Relaxed structures from a DFT study of SiH(NMe2)3 adsorbed on hydroxylated anatase TiO2(001), with 4.7 terminal OH per nm²

They can include metastable forms and reference structures, such as a clean host or a free molecule. Learned potentials proposed many of the starting structures, and made any amorphous part.

A slab (C6H31N3O78SiTi36), relaxed in r2SCAN+rVV10 with the first 63 atoms held:
155
Lattice="11.3252 0 0 0 11.3252 0 0 0 33" pbc="T T F"
H 8.209 0.358 5
H 1.219 0.565 5.51
H 5.074 3.08 5.616
O 7.602 0.597 5.709
H 11.316 2.146 5.725
O 0.296 0.587 5.818
O 3.492 0.589 5.821
H 3.692 1.567 5.768
H 7.426 2.144 5.76
O 11.254 3.138 5.788
O 4.137 3.077 5.883
O 7.269 3.125 5.881
O 0.017 5.879 6.621
O 3.733 5.895 6.627
O 7.56 5.909 6.598
O 11.28 9.149 6.622
O 3.805 9.166 6.598
O 7.571 9.197 6.658
Ti 11.31 4.165 7.205
Ti 3.755 10.856 7.22
Ti 7.536 10.867 7.233
Ti 3.772 4.221 7.28
Ti 7.527 4.213 7.252
Ti 11.322 10.812 7.269
Ti -0.001 7.499 7.414
Ti 3.772 7.538 7.405
Ti 7.549 7.511 7.417
O 9.453 11.131 7.65
O 5.666 11.151 7.643
O 1.909 3.917 7.657
O 9.411 4.004 7.693
O 5.644 4.198 7.778
O 5.663 7.532 7.775
O 9.434 7.519 7.785
O 1.884 7.566 7.78
O 1.871 10.9 7.752
O 3.765 3.738 9.233
O 7.541 3.722 9.218
O 11.323 3.737 9.187
O 7.551 11.246 9.197
O 11.315 11.25 9.237
O 3.781 11.277 9.204
O 3.774 7.502 9.328
O 7.546 7.479 9.333
O 11.324 7.494 9.337
Ti 1.874 3.714 9.639
Ti 9.431 3.734 9.633
Ti 5.655 11.305 9.639
Ti 9.438 11.298 9.65
Ti 5.659 3.75 9.663
Ti 1.887 7.501 9.727
Ti 5.658 7.518 9.728
Ti 9.437 7.51 9.728
Ti 1.89 11.271 9.658
O 1.877 1.839 10.058
O 5.665 1.846 10.059
O 9.434 1.844 10.06
O 1.883 5.615 10.093
O 5.657 5.631 10.125
O 9.435 5.617 10.103
O 1.894 9.389 10.119
O 5.66 9.404 10.093
O 9.427 9.398 10.096
O 1.888 11.291 11.65
O 5.642 11.286 11.607
O 9.442 11.296 11.634
O 1.887 3.725 11.676
O 5.671 3.726 11.693
O 9.411 3.728 11.68
O 1.868 7.513 11.668
O 5.665 7.516 11.698
O 9.44 7.509 11.689
Ti 1.877 9.411 12.041
Ti 5.657 9.41 12.029
Ti 9.44 9.414 12.031
Ti 5.652 1.83 12.08
Ti 1.88 1.851 12.111
Ti 9.441 1.861 12.099
Ti 1.87 5.607 12.09
Ti 5.672 5.588 12.12
Ti 9.434 5.597 12.125
O 3.769 9.408 12.435
O 7.547 9.42 12.421
O 11.322 9.424 12.439
O 7.542 1.817 12.513
O 3.776 1.857 12.537
O 11.315 1.865 12.537
O 3.778 5.633 12.523
O 11.318 5.593 12.544
O 7.542 5.631 12.582
O 5.665 1.41 13.988
O 1.89 6.046 13.983
O 1.883 9.383 13.999
O 5.661 9.435 13.979
O 9.432 9.39 13.979
O 1.906 1.567 14.053
O 9.395 1.611 14.071
O 5.632 5.757 14.123
O 9.452 5.851 14.08
Ti 7.547 9.376 14.341
Ti 3.772 9.392 14.353
Ti 11.319 9.401 14.372
Ti 7.542 1.343 14.465
Ti 3.785 1.36 14.506
Ti 11.321 1.409 14.533
Ti 0.011 6.086 14.519
Ti 3.771 6.078 14.461
Ti 7.558 6.036 14.563
O 3.818 7.747 15.136
O 7.525 7.747 15.14
O 11.301 7.774 15.186
O 3.745 11.009 15.187
O 7.582 11.01 15.157
O 11.31 11.014 15.209
O 3.361 4.903 15.839
O 4.005 2.419 15.936
O 0.014 2.479 15.873
O 7.216 2.469 15.902
H 3.801 3.4 15.938
H 0.136 3.973 15.892
O 0.274 4.984 15.893
H 7.549 4.031 16.022
H 2.396 4.88 15.985
O 7.615 5.024 16.01
H 6.269 2.478 16.128
H 1.425 11.223 17.193
H 0.142 1.883 17.273
H 9.735 3.141 17.51
H 10.402 11.119 17.459
H 2.35 1.303 17.753
C 1.557 0.603 18.013
H 9.643 4.822 18.001
N 0.282 1.354 18.203
H 2.844 4.597 18.188
C 10.452 0.426 18.345
H 9.534 1.004 18.432
C 9.511 3.793 18.352
H 1.136 4.974 18.453
H 8.457 3.66 18.618
H 1.81 0.067 18.929
C 2.058 4.66 18.946
H 10.586 11.14 19.237
H 3.836 2.623 19.408
N 10.364 3.514 19.5
Si 0.41 2.537 19.603
N 1.872 3.381 19.616
H 2.35 5.432 19.668
C 3.095 2.845 20.185
H 10.327 5.462 20.329
C 10.12 4.422 20.61
H 2.891 1.926 20.737
H 0.442 1.608 20.76
H 3.542 3.566 20.88
H 9.076 4.36 20.934
H 10.754 4.172 21.465

A slab (C6H31N3O78SiTi36), relaxed in r2SCAN+rVV10 with the first 63 atoms held:
155
Lattice="11.3252 0 0 0 11.3252 0 0 0 33" pbc="T T F"
H 8.209 0.358 5
H 1.219 0.565 5.51
H 5.074 3.08 5.616
O 7.602 0.597 5.709
H 11.316 2.146 5.725
O 0.296 0.587 5.818
O 3.492 0.589 5.821
H 3.692 1.567 5.768
H 7.426 2.144 5.76
O 11.254 3.138 5.788
O 4.137 3.077 5.883
O 7.269 3.125 5.881
O 0.017 5.879 6.621
O 3.733 5.895 6.627
O 7.56 5.909 6.598
O 11.28 9.149 6.622
O 3.805 9.166 6.598
O 7.571 9.197 6.658
Ti 11.31 4.165 7.205
Ti 3.755 10.856 7.22
Ti 7.536 10.867 7.233
Ti 3.772 4.221 7.28
Ti 7.527 4.213 7.252
Ti 11.322 10.812 7.269
Ti -0.001 7.499 7.414
Ti 3.772 7.538 7.405
Ti 7.549 7.511 7.417
O 9.453 11.131 7.65
O 5.666 11.151 7.643
O 1.909 3.917 7.657
O 9.411 4.004 7.693
O 5.644 4.198 7.778
O 5.663 7.532 7.775
O 9.434 7.519 7.785
O 1.884 7.566 7.78
O 1.871 10.9 7.752
O 3.765 3.738 9.233
O 7.541 3.722 9.218
O 11.323 3.737 9.187
O 7.551 11.246 9.197
O 11.315 11.25 9.237
O 3.781 11.277 9.204
O 3.774 7.502 9.328
O 7.546 7.479 9.333
O 11.324 7.494 9.337
Ti 1.874 3.714 9.639
Ti 9.431 3.734 9.633
Ti 5.655 11.305 9.639
Ti 9.438 11.298 9.65
Ti 5.659 3.75 9.663
Ti 1.887 7.501 9.727
Ti 5.658 7.518 9.728
Ti 9.437 7.51 9.728
Ti 1.89 11.271 9.658
O 1.877 1.839 10.058
O 5.665 1.846 10.059
O 9.434 1.844 10.06
O 1.883 5.615 10.093
O 5.657 5.631 10.125
O 9.435 5.617 10.103
O 1.894 9.389 10.119
O 5.66 9.404 10.093
O 9.427 9.398 10.096
O 1.886 11.292 11.649
O 5.643 11.283 11.6
O 9.442 11.298 11.637
O 1.881 3.727 11.675
O 5.672 3.728 11.693
O 9.414 3.73 11.681
O 1.871 7.512 11.674
O 5.662 7.516 11.698
O 9.437 7.51 11.688
Ti 1.875 9.411 12.042
Ti 5.656 9.409 12.028
Ti 9.439 9.416 12.03
Ti 5.652 1.829 12.069
Ti 1.88 1.852 12.107
Ti 9.443 1.865 12.1
Ti 1.869 5.607 12.098
Ti 5.667 5.59 12.125
Ti 9.435 5.601 12.128
O 3.768 9.416 12.434
O 7.545 9.424 12.421
O 11.321 9.425 12.437
O 7.543 1.819 12.506
O 3.777 1.864 12.524
O 11.315 1.867 12.539
O 3.776 5.632 12.535
O 7.539 5.633 12.586
O 11.317 5.604 12.55
O 5.665 1.362 13.957
O 1.913 1.564 14.047
O 1.888 6.012 14.002
O 1.882 9.39 13.999
O 5.66 9.422 13.978
O 9.43 9.381 13.978
O 9.391 1.631 14.08
O 5.63 5.755 14.13
O 9.45 5.865 14.081
Ti 7.546 9.373 14.34
Ti 7.534 1.339 14.448
Ti 3.771 9.395 14.351
Ti 11.316 9.414 14.37
Ti 0.003 1.424 14.532
Ti 3.79 1.36 14.488
Ti 0.007 6.1 14.534
Ti 3.768 6.073 14.482
Ti 7.557 6.039 14.565
O 3.807 7.747 15.135
O 7.524 7.747 15.148
O 11.308 7.786 15.195
O 3.754 11.01 15.182
O 7.579 11.009 15.153
O 11.296 11.029 15.186
O 0.055 2.51 15.859
O 4.075 2.453 15.876
O 7.133 2.471 15.864
H 3.832 3.425 15.929
H 0.146 4.007 15.88
O 3.392 4.925 15.895
O 0.229 5.021 15.934
H 6.169 2.492 16.033
H 7.491 4.033 15.997
O 7.615 5.018 16.012
H 2.438 4.914 16.092
H 1.811 10.651 17.02
H 9.343 0.319 17.102
H 11.028 2.352 17.3
H 1.498 1.002 17.4
H 8.666 2.641 17.533
C 1.561 0.006 17.838
H 9.624 4.063 17.974
H 0.494 8.885 17.982
Si 10.159 0.418 18.326
N 10.599 2.213 18.289
C 9.364 3.045 18.265
H 7.417 0.089 18.409
N 0.316 10.936 18.486
H 2.389 11.317 18.558
C 0.329 9.525 18.857
H 0.455 3.749 19.104
H 1.125 2.114 19.308
C 0.215 2.707 19.317
H 8.904 3.037 19.254
H 10.707 9.239 19.316
C 7.687 11.306 19.46
N 9.129 0.065 19.624
H 1.134 9.331 19.575
H 7.313 10.337 19.81
H 7.174 0.767 20.028
H 11.072 2.637 20.299
C 9.572 11.223 20.993
H 10.661 11.267 21.047
H 9.251 10.253 21.393
H 9.158 0.677 21.647

A slab (C6H31N3O78SiTi36), relaxed in r2SCAN+rVV10 with the first 63 atoms held:
155
Lattice="11.3252 0 0 0 11.3252 0 0 0 33" pbc="T T F"
H 8.209 0.358 5
H 1.219 0.565 5.51
H 5.074 3.08 5.616
O 7.602 0.597 5.709
H 11.316 2.146 5.725
O 0.296 0.587 5.818
O 3.492 0.589 5.821
H 3.692 1.567 5.768
H 7.426 2.144 5.76
O 11.254 3.138 5.788
O 4.137 3.077 5.883
O 7.269 3.125 5.881
O 0.017 5.879 6.621
O 3.733 5.895 6.627
O 7.56 5.909 6.598
O 11.28 9.149 6.622
O 3.805 9.166 6.598
O 7.571 9.197 6.658
Ti 11.31 4.165 7.205
Ti 3.755 10.856 7.22
Ti 7.536 10.867 7.233
Ti 3.772 4.221 7.28
Ti 7.527 4.213 7.252
Ti 11.322 10.812 7.269
Ti -0.001 7.499 7.414
Ti 3.772 7.538 7.405
Ti 7.549 7.511 7.417
O 9.453 11.131 7.65
O 5.666 11.151 7.643
O 1.909 3.917 7.657
O 9.411 4.004 7.693
O 5.644 4.198 7.778
O 5.663 7.532 7.775
O 9.434 7.519 7.785
O 1.884 7.566 7.78
O 1.871 10.9 7.752
O 3.765 3.738 9.233
O 7.541 3.722 9.218
O 11.323 3.737 9.187
O 7.551 11.246 9.197
O 11.315 11.25 9.237
O 3.781 11.277 9.204
O 3.774 7.502 9.328
O 7.546 7.479 9.333
O 11.324 7.494 9.337
Ti 1.874 3.714 9.639
Ti 9.431 3.734 9.633
Ti 5.655 11.305 9.639
Ti 9.438 11.298 9.65
Ti 5.659 3.75 9.663
Ti 1.887 7.501 9.727
Ti 5.658 7.518 9.728
Ti 9.437 7.51 9.728
Ti 1.89 11.271 9.658
O 1.877 1.839 10.058
O 5.665 1.846 10.059
O 9.434 1.844 10.06
O 1.883 5.615 10.093
O 5.657 5.631 10.125
O 9.435 5.617 10.103
O 1.894 9.389 10.119
O 5.66 9.404 10.093
O 9.427 9.398 10.096
O 5.642 11.281 11.607
O 9.465 11.296 11.641
O 1.914 3.723 11.66
O 5.671 3.724 11.691
O 9.367 3.725 11.658
O 1.859 7.513 11.681
O 5.652 7.523 11.697
O 9.471 7.509 11.7
O 1.866 11.292 11.659
Ti 5.67 9.409 12.03
Ti 5.643 1.829 12.069
Ti 1.884 1.86 12.095
Ti 9.418 1.867 12.08
Ti 1.879 5.603 12.088
Ti 5.671 5.59 12.114
Ti 9.417 5.59 12.112
Ti 1.846 9.411 12.054
Ti 9.492 9.414 12.054
O 3.758 9.418 12.44
O 7.571 9.408 12.419
O 3.763 1.824 12.514
O 7.535 1.779 12.482
O 11.307 1.891 12.506
O 11.315 5.533 12.5
O 3.785 5.643 12.513
O 0.013 9.418 12.501
O 7.531 5.673 12.553
O 5.657 1.48 13.974
O 1.893 5.924 13.991
O 5.675 9.446 13.976
O 9.458 9.446 14.018
O 1.889 1.738 14.068
O 9.381 1.8 14.069
O 5.638 5.711 14.123
O 9.429 5.679 14.066
O 1.873 9.406 14.058
Ti 3.791 9.411 14.328
Ti 7.575 9.396 14.318
Ti 3.779 1.414 14.5
Ti 7.53 1.406 14.452
Ti 11.303 1.552 14.474
Ti 11.315 5.948 14.465
Ti 3.781 6.05 14.466
Ti 0.03 9.406 14.51
Ti 7.556 6.023 14.563
O 11.204 7.646 14.94
O 11.229 11.221 14.995
O 3.837 7.736 15.068
O 7.564 7.748 15.095
O 3.764 11.049 15.134
O 7.575 11.062 15.099
O 4.052 2.466 15.915
O 7.164 2.513 15.888
O 3.407 4.956 15.92
H 3.838 3.444 15.982
O 0.256 5.02 15.975
O 7.592 5.072 16.049
H 6.212 2.531 16.101
O 11.281 2.488 16.052
H 0.103 4.046 16.135
H 7.533 4.082 16.085
H 2.453 4.925 16.119
H 1.558 7.617 16.558
H 9.431 11.134 16.636
H 1.833 0.231 16.788
H 11.171 1.88 16.831
H 2.527 9.057 16.905
N 0.422 9.362 16.945
H 10.598 7.618 17.239
C 1.62 8.513 17.172
H 9.649 9.103 17.226
H 8.931 1.321 17.371
C 9.427 0.365 17.567
C 10.588 8.662 17.551
Si 0.853 10.945 17.698
N 10.787 0.598 18.041
H 1.701 8.22 18.224
H 8.826 11.148 18.308
H 3.57 11.176 18.266
H 10.631 8.694 18.646
H 10.343 2.461 18.91
C 10.799 1.505 19.19
N 1.719 10.76 19.16
C 3.169 10.771 19.197
H 3.584 9.763 19.341
H 0.494 1.687 19.523
H 3.527 0.075 20.022
H 10.225 1.096 20.03
H 0.032 10.306 20.321
C 1.121 10.28 20.387
H 1.422 9.247 20.615
H 1.421 10.904 21.239

A slab (C6H31N3O78SiTi36), relaxed in r2SCAN+rVV10 with the first 63 atoms held:
155
Lattice="11.3252 0 0 0 11.3252 0 0 0 33" pbc="T T F"
H 8.209 0.358 5
H 1.219 0.565 5.51
H 5.074 3.08 5.616
O 7.602 0.597 5.709
H 11.316 2.146 5.725
O 0.296 0.587 5.818
O 3.492 0.589 5.821
H 3.692 1.567 5.768
H 7.426 2.144 5.76
O 11.254 3.138 5.788
O 4.137 3.077 5.883
O 7.269 3.125 5.881
O 0.017 5.879 6.621
O 3.733 5.895 6.627
O 7.56 5.909 6.598
O 11.28 9.149 6.622
O 3.805 9.166 6.598
O 7.571 9.197 6.658
Ti 11.31 4.165 7.205
Ti 3.755 10.856 7.22
Ti 7.536 10.867 7.233
Ti 3.772 4.221 7.28
Ti 7.527 4.213 7.252
Ti 11.322 10.812 7.269
Ti -0.001 7.499 7.414
Ti 3.772 7.538 7.405
Ti 7.549 7.511 7.417
O 9.453 11.131 7.65
O 5.666 11.151 7.643
O 1.909 3.917 7.657
O 9.411 4.004 7.693
O 5.644 4.198 7.778
O 5.663 7.532 7.775
O 9.434 7.519 7.785
O 1.884 7.566 7.78
O 1.871 10.9 7.752
O 3.765 3.738 9.233
O 7.541 3.722 9.218
O 11.323 3.737 9.187
O 7.551 11.246 9.197
O 11.315 11.25 9.237
O 3.781 11.277 9.204
O 3.774 7.502 9.328
O 7.546 7.479 9.333
O 11.324 7.494 9.337
Ti 1.874 3.714 9.639
Ti 9.431 3.734 9.633
Ti 5.655 11.305 9.639
Ti 9.438 11.298 9.65
Ti 5.659 3.75 9.663
Ti 1.887 7.501 9.727
Ti 5.658 7.518 9.728
Ti 9.437 7.51 9.728
Ti 1.89 11.271 9.658
O 1.877 1.839 10.058
O 5.665 1.846 10.059
O 9.434 1.844 10.06
O 1.883 5.615 10.093
O 5.657 5.631 10.125
O 9.435 5.617 10.103
O 1.894 9.389 10.119
O 5.66 9.404 10.093
O 9.427 9.398 10.096
O 5.631 11.29 11.612
O 9.435 11.295 11.632
O 1.848 3.711 11.669
O 5.679 3.714 11.697
O 9.441 3.715 11.68
O 1.9 7.507 11.678
O 5.649 7.522 11.687
O 9.433 7.513 11.684
O 1.897 11.293 11.654
Ti 1.895 9.408 12.04
Ti 5.648 9.411 12.03
Ti 9.432 9.412 12.024
Ti 5.64 1.839 12.082
Ti 1.881 1.86 12.097
Ti 9.427 1.863 12.088
Ti 1.894 5.606 12.116
Ti 5.656 5.6 12.131
Ti 9.444 5.602 12.122
O -0.001 9.379 12.419
O 3.772 9.387 12.448
O 7.54 9.399 12.42
O 3.751 1.84 12.548
O 7.549 1.786 12.507
O 11.31 1.776 12.545
O 3.775 5.537 12.534
O 7.559 5.591 12.559
O 11.323 5.585 12.553
O 5.662 1.508 14.001
O 1.88 6.04 14.006
O 5.675 5.985 14.042
O 9.447 5.951 14.049
O 1.881 9.482 13.993
O 5.661 9.507 13.989
O 9.433 9.485 13.966
O 1.865 1.741 14.11
O 9.409 1.735 14.103
Ti 7.545 9.444 14.337
Ti 11.317 9.446 14.331
Ti 3.773 9.459 14.377
Ti 7.541 1.414 14.467
Ti 0.009 1.457 14.506
Ti 3.779 1.463 14.537
Ti 0.01 6.139 14.516
Ti 3.769 6.128 14.514
Ti 7.562 6.128 14.513
O 11.302 11.117 15.123
O 7.564 7.835 15.151
O 3.787 7.859 15.202
O 11.306 7.85 15.159
O 3.738 11.105 15.196
O 7.583 11.09 15.153
O 4.01 2.578 15.905
O 7.222 2.555 15.902
H 3.866 3.586 15.916
O 3.727 5.103 15.879
O 11.224 2.549 16.011
H 0.131 4.134 16.01
H 7.519 4.117 15.976
O 0.102 5.127 15.955
O 7.573 5.112 15.966
H 6.27 2.57 16.111
H 10.374 2.509 16.466
H 1.869 9.486 16.776
H 5.692 8.071 16.993
H 2.072 7.767 17.063
H 3.886 5.962 17.189
C 2.082 8.74 17.55
H 6.173 5.662 17.691
H 3.28 11.1 17.789
Si 4.758 8.075 18.129
N 4.2 6.299 18.158
N 3.357 9.027 18.19
H 5.089 4.394 18.279
H 1.264 8.783 18.28
C 5.389 5.434 18.413
H 7.507 8.175 18.425
C 3.437 10.417 18.631
H 2.235 6.565 18.902
H 2.87 4.912 19.011
C 3.117 5.969 19.115
H 4.415 10.627 19.064
H 5.747 5.599 19.429
C 7.165 8.334 19.449
H 2.671 10.62 19.389
N 5.714 8.379 19.501
H 7.595 9.275 19.812
H 3.458 6.167 20.131
H 7.564 7.521 20.07
C 5.19 8.603 20.832
H 4.101 8.662 20.807
H 5.571 9.544 21.25
H 5.48 7.797 21.521

A slab (C6H31N3O78SiTi36), relaxed in r2SCAN+rVV10 with the first 63 atoms held:
155
Lattice="11.3252 0 0 0 11.3252 0 0 0 33" pbc="T T F"
H 8.209 0.358 5
H 1.219 0.565 5.51
H 5.074 3.08 5.616
O 7.602 0.597 5.709
H 11.316 2.146 5.725
O 0.296 0.587 5.818
O 3.492 0.589 5.821
H 3.692 1.567 5.768
H 7.426 2.144 5.76
O 11.254 3.138 5.788
O 4.137 3.077 5.883
O 7.269 3.125 5.881
O 0.017 5.879 6.621
O 3.733 5.895 6.627
O 7.56 5.909 6.598
O 11.28 9.149 6.622
O 3.805 9.166 6.598
O 7.571 9.197 6.658
Ti 11.31 4.165 7.205
Ti 3.755 10.856 7.22
Ti 7.536 10.867 7.233
Ti 3.772 4.221 7.28
Ti 7.527 4.213 7.252
Ti 11.322 10.812 7.269
Ti -0.001 7.499 7.414
Ti 3.772 7.538 7.405
Ti 7.549 7.511 7.417
O 9.453 11.131 7.65
O 5.666 11.151 7.643
O 1.909 3.917 7.657
O 9.411 4.004 7.693
O 5.644 4.198 7.778
O 5.663 7.532 7.775
O 9.434 7.519 7.785
O 1.884 7.566 7.78
O 1.871 10.9 7.752
O 3.765 3.738 9.233
O 7.541 3.722 9.218
O 11.323 3.737 9.187
O 7.551 11.246 9.197
O 11.315 11.25 9.237
O 3.781 11.277 9.204
O 3.774 7.502 9.328
O 7.546 7.479 9.333
O 11.324 7.494 9.337
Ti 1.874 3.714 9.639
Ti 9.431 3.734 9.633
Ti 5.655 11.305 9.639
Ti 9.438 11.298 9.65
Ti 5.659 3.75 9.663
Ti 1.887 7.501 9.727
Ti 5.658 7.518 9.728
Ti 9.437 7.51 9.728
Ti 1.89 11.271 9.658
O 1.877 1.839 10.058
O 5.665 1.846 10.059
O 9.434 1.844 10.06
O 1.883 5.615 10.093
O 5.657 5.631 10.125
O 9.435 5.617 10.103
O 1.894 9.389 10.119
O 5.66 9.404 10.093
O 9.427 9.398 10.096
O 5.64 11.288 11.607
O 9.44 11.293 11.636
O 1.849 3.721 11.662
O 5.68 3.721 11.69
O 9.427 3.723 11.676
O 1.908 7.511 11.678
O 5.651 7.518 11.702
O 9.429 7.51 11.688
O 1.904 11.295 11.661
Ti 5.654 9.409 12.034
Ti 9.444 9.412 12.031
Ti 5.648 1.829 12.078
Ti 1.88 1.864 12.096
Ti 9.428 1.864 12.088
Ti 1.872 5.608 12.091
Ti 5.665 5.586 12.123
Ti 9.43 5.601 12.12
Ti 1.922 9.412 12.055
O 0.016 9.384 12.425
O 7.55 9.409 12.424
O 7.55 1.799 12.497
O 11.31 1.789 12.53
O 3.756 1.867 12.521
O 3.774 5.591 12.515
O 11.31 5.613 12.522
O 3.789 9.419 12.479
O 7.538 5.63 12.569
O 5.664 1.464 13.979
O 1.877 5.944 13.988
O 1.899 9.425 14.009
O 9.447 9.419 13.973
O 5.675 9.492 13.99
O 9.411 1.743 14.09
O 1.864 1.804 14.095
O 5.632 5.745 14.119
O 9.446 5.825 14.071
Ti 0.025 9.401 14.329
Ti 7.567 9.405 14.338
Ti 3.819 9.442 14.426
Ti 7.542 1.398 14.461
Ti 0 1.459 14.499
Ti 3.773 1.482 14.504
Ti 3.759 6.038 14.468
Ti 0.001 6.068 14.507
Ti 7.554 6.043 14.554
O 3.744 7.714 15.032
O 7.532 7.765 15.109
O 11.299 7.77 15.112
O 3.658 11.138 15.108
O 7.615 11.064 15.119
O 11.294 11.113 15.056
O 4.095 2.515 15.925
O 7.198 2.509 15.896
O 0.236 5.036 15.935
O 3.382 4.969 15.938
O 11.25 2.488 16.049
H 3.851 3.484 16.011
H 0.104 4.05 16.032
O 7.615 5.058 16.011
H 6.25 2.528 16.132
H 7.546 4.067 16.053
H 2.436 4.962 16.17
H 4.857 9.364 16.43
H 10.563 2.28 16.692
H 1.217 9.666 16.707
H 5.69 0.256 16.947
H 1.983 8.129 17.16
H 6.27 7.41 17.252
H 2.112 0.447 17.546
H 5.298 5.95 17.476
C 1.677 9.106 17.536
Si 4.416 9.308 17.879
C 6.011 0.236 17.989
H 7.106 0.297 18.003
C 5.641 6.871 17.961
N 2.801 9.84 18.073
H 0.893 8.956 18.29
N 4.517 7.69 18.376
C 2.462 11.207 18.42
H 5.616 1.137 18.481
N 5.546 10.346 18.623
H 3.33 0.395 18.831
H 3.147 6.138 18.772
H 6.269 6.585 18.816
H 1.665 11.224 19.174
C 3.602 7.008 19.264
H 2.807 7.681 19.584
C 5.922 10.221 20.014
H 7.011 10.281 20.128
H 4.122 6.644 20.161
H 5.593 9.258 20.406
H 5.479 11.014 20.634

A slab (C6H31N3O78SiTi36), relaxed in r2SCAN+rVV10 with the first 63 atoms held:
155
Lattice="11.3252 0 0 0 11.3252 0 0 0 33" pbc="T T F"
H 8.209 0.358 5
H 1.219 0.565 5.51
H 5.074 3.08 5.616
O 7.602 0.597 5.709
H 11.316 2.146 5.725
O 0.296 0.587 5.818
O 3.492 0.589 5.821
H 3.692 1.567 5.768
H 7.426 2.144 5.76
O 11.254 3.138 5.788
O 4.137 3.077 5.883
O 7.269 3.125 5.881
O 0.017 5.879 6.621
O 3.733 5.895 6.627
O 7.56 5.909 6.598
O 11.28 9.149 6.622
O 3.805 9.166 6.598
O 7.571 9.197 6.658
Ti 11.31 4.165 7.205
Ti 3.755 10.856 7.22
Ti 7.536 10.867 7.233
Ti 3.772 4.221 7.28
Ti 7.527 4.213 7.252
Ti 11.322 10.812 7.269
Ti -0.001 7.499 7.414
Ti 3.772 7.538 7.405
Ti 7.549 7.511 7.417
O 9.453 11.131 7.65
O 5.666 11.151 7.643
O 1.909 3.917 7.657
O 9.411 4.004 7.693
O 5.644 4.198 7.778
O 5.663 7.532 7.775
O 9.434 7.519 7.785
O 1.884 7.566 7.78
O 1.871 10.9 7.752
O 3.765 3.738 9.233
O 7.541 3.722 9.218
O 11.323 3.737 9.187
O 7.551 11.246 9.197
O 11.315 11.25 9.237
O 3.781 11.277 9.204
O 3.774 7.502 9.328
O 7.546 7.479 9.333
O 11.324 7.494 9.337
Ti 1.874 3.714 9.639
Ti 9.431 3.734 9.633
Ti 5.655 11.305 9.639
Ti 9.438 11.298 9.65
Ti 5.659 3.75 9.663
Ti 1.887 7.501 9.727
Ti 5.658 7.518 9.728
Ti 9.437 7.51 9.728
Ti 1.89 11.271 9.658
O 1.877 1.839 10.058
O 5.665 1.846 10.059
O 9.434 1.844 10.06
O 1.883 5.615 10.093
O 5.657 5.631 10.125
O 9.435 5.617 10.103
O 1.894 9.389 10.119
O 5.66 9.404 10.093
O 9.427 9.398 10.096
O 5.625 11.294 11.623
O 9.394 11.3 11.641
O 1.855 3.723 11.67
O 5.653 3.728 11.698
O 9.453 3.724 11.685
O 1.902 7.502 11.707
O 5.671 7.513 11.708
O 9.418 7.508 11.706
O 1.94 11.301 11.662
Ti 1.919 1.854 12.037
Ti 9.375 1.853 12.039
Ti 1.913 9.409 12.007
Ti 5.656 9.415 12.002
Ti 9.415 9.412 11.995
Ti 5.625 1.837 12.052
Ti 1.901 5.604 12.071
Ti 5.666 5.604 12.088
Ti 9.428 5.601 12.08
O 3.784 9.411 12.438
O 7.537 9.431 12.426
O 11.324 9.457 12.375
O 11.32 1.72 12.498
O 7.527 1.813 12.496
O 0.004 5.671 12.521
O 3.744 1.856 12.575
O 3.784 5.641 12.563
O 7.55 5.63 12.595
O 5.658 1.507 14.014
O 1.882 9.45 13.994
O 5.663 9.424 14.02
O 9.44 9.425 13.984
O 9.393 1.776 14.094
O 1.876 5.725 14.108
O 9.476 5.717 14.126
O 1.854 1.838 14.174
O 5.66 5.751 14.175
Ti -0.001 9.467 14.227
Ti 0.036 1.47 14.337
Ti 3.776 9.431 14.323
Ti 7.543 9.403 14.306
Ti 7.525 1.394 14.427
Ti 0.02 6.08 14.418
Ti 3.792 1.451 14.535
Ti 7.562 6.031 14.521
Ti 3.798 6.058 14.485
O 0.019 7.752 14.942
O 11.318 11.156 15.011
O 3.735 7.745 15.069
O 7.599 7.722 15.092
O 3.721 11.083 15.128
O 7.596 11.059 15.098
H 9.962 2.91 15.608
O 10.913 2.835 15.809
O 7.251 2.534 15.905
O 4.061 2.471 15.992
H 3.947 3.463 16.032
H 11.228 3.789 15.983
H 7.512 4.074 16.039
O 3.619 5.016 16.044
H 6.302 2.505 16.129
O 7.684 5.061 16.097
O 0.053 5.254 16.231
H 2.694 5.026 16.319
H 10.442 9.28 16.852
H 9.264 7.99 16.95
H 8.774 5.331 17.195
H 1.363 8.812 17.172
C 10.054 8.495 17.508
H 1.482 3.61 17.552
Si 11.126 5.912 17.685
H 10.055 3.334 17.874
N 11.125 7.588 17.899
N 9.383 5.348 18.084
C 1.067 8.289 18.089
H 1.862 7.59 18.345
H 9.62 9 18.381
H 8.396 3.522 18.468
C 9.409 3.921 18.522
C 1.595 3.961 18.576
H 8.402 7.12 18.705
H 2.665 4.109 18.759
N 0.857 5.194 18.804
H 0.979 9.028 18.893
C 8.619 6.13 19.089
H 1.245 3.161 19.242
H 7.68 5.614 19.288
H 9.786 3.867 19.543
H 9.198 6.211 20.009
C 0.985 5.666 20.169
H 0.453 6.607 20.302
H 2.039 5.832 20.424
H 0.587 4.932 20.886
